Relaxed point defects in RbTl3Cr2V2Cl12 (Pm)

Each is one defect in a periodic cell, named by the atoms that it adds and removes. Nearby atoms may have rearranged, and its site needn't be the most stable one. Unless it was free, the lattice is the bulk crystal's, which may come from another functional.

One V vacancy (Cl48Cr8Rb4Tl12V7, net moment 1 μB), relaxed in r2SCAN:
79
Lattice="0.4163 0.0138 -12.1683 -11.4454 0.0283 -24.0108 -0.4177 13.7888 12.1532" pbc="T T T"
Cl -10.268 1.717 -31.258
Tl -9.111 3.589 -28.735
Cl -9.391 0.036 -28.46
Rb -7.354 0.029 -25.499
Cl -10.535 5.258 -25.539
Cl -10.532 8.607 -25.534
Cl -10.48 1.679 -25.391
Cl -6.295 1.813 -22.725
Cl -9.536 0.028 -22.634
Tl -9.464 3.404 -22.43
Tl -9.467 10.455 -22.443
Cl -9.43 6.927 -22.315
V -5.403 3.467 -21.117
Cl -7.563 3.465 -19.897
Rb -7.716 0.024 -19.632
Cl -4.535 1.791 -19.508
Cl -10.699 5.254 -19.463
Rb -7.54 6.925 -19.544
Cl -10.696 8.597 -19.459
Cl -10.686 12.148 -19.107
Cr -5.479 3.461 -18.07
Tl -3.39 0.028 -16.856
Cl -6.487 1.793 -16.672
Cl -6.465 5.127 -16.659
Cl -6.469 8.718 -16.676
Tl -9.53 10.274 -16.577
Cl -3.466 3.446 -16.25
Cl -9.63 6.923 -16.217
V -5.616 3.449 -15.034
Cl -7.772 3.448 -13.829
Cl -7.774 10.387 -13.843
Cl -1.464 0.018 -13.652
Cl -4.747 1.795 -13.399
Cl -4.764 5.119 -13.406
Rb -7.83 6.916 -13.364
Cl -4.767 8.715 -13.421
Cl -10.898 12.174 -13.243
Cr 0.405 0.016 -12.097
Cr -5.734 3.454 -11.985
Cr -5.737 10.379 -11.998
Cl -0.608 1.686 -10.85
Cl -6.683 5.126 -10.557
Cl -6.686 8.706 -10.573
Cl -6.709 12.033 -10.565
Tl -3.623 6.919 -10.522
Tl -3.261 0.012 -10.355
Cl -3.667 3.451 -10.168
Cl -3.666 10.373 -10.176
V -5.821 10.374 -8.961
Cl -1.844 6.915 -7.992
Cl -7.982 10.373 -7.745
Tl -1.721 3.376 -7.646
Cl -1.754 0.011 -7.307
Cl -4.944 5.109 -7.329
Cl -4.947 8.713 -7.346
Cl -4.953 12.045 -7.347
Cr 0.193 0.009 -6.008
Cr -5.897 10.373 -5.914
Cl -0.778 5.242 -4.779
Cl -0.775 8.577 -4.775
Cl -0.797 1.653 -4.546
Tl -3.764 6.916 -4.534
Cl -6.901 12.038 -4.509
Cl -3.882 10.374 -4.091
V 0.075 6.907 -3.145
V 0.085 0.006 -2.966
V -6.033 10.375 -2.878
Cl -2.082 6.907 -1.925
Tl -2.171 3.511 -1.337
Tl -2.172 10.293 -1.347
Cl -5.163 12.026 -1.24
Cr -0.014 6.903 -0.091
Cl -1 5.239 1.334
Cl -0.997 8.566 1.338
Cl -1.025 12.132 1.3
V -0.119 6.9 2.942
Tl -2.141 10.429 4.516
Cr -0.227 6.896 5.975
Cl -1.216 12.153 7.603
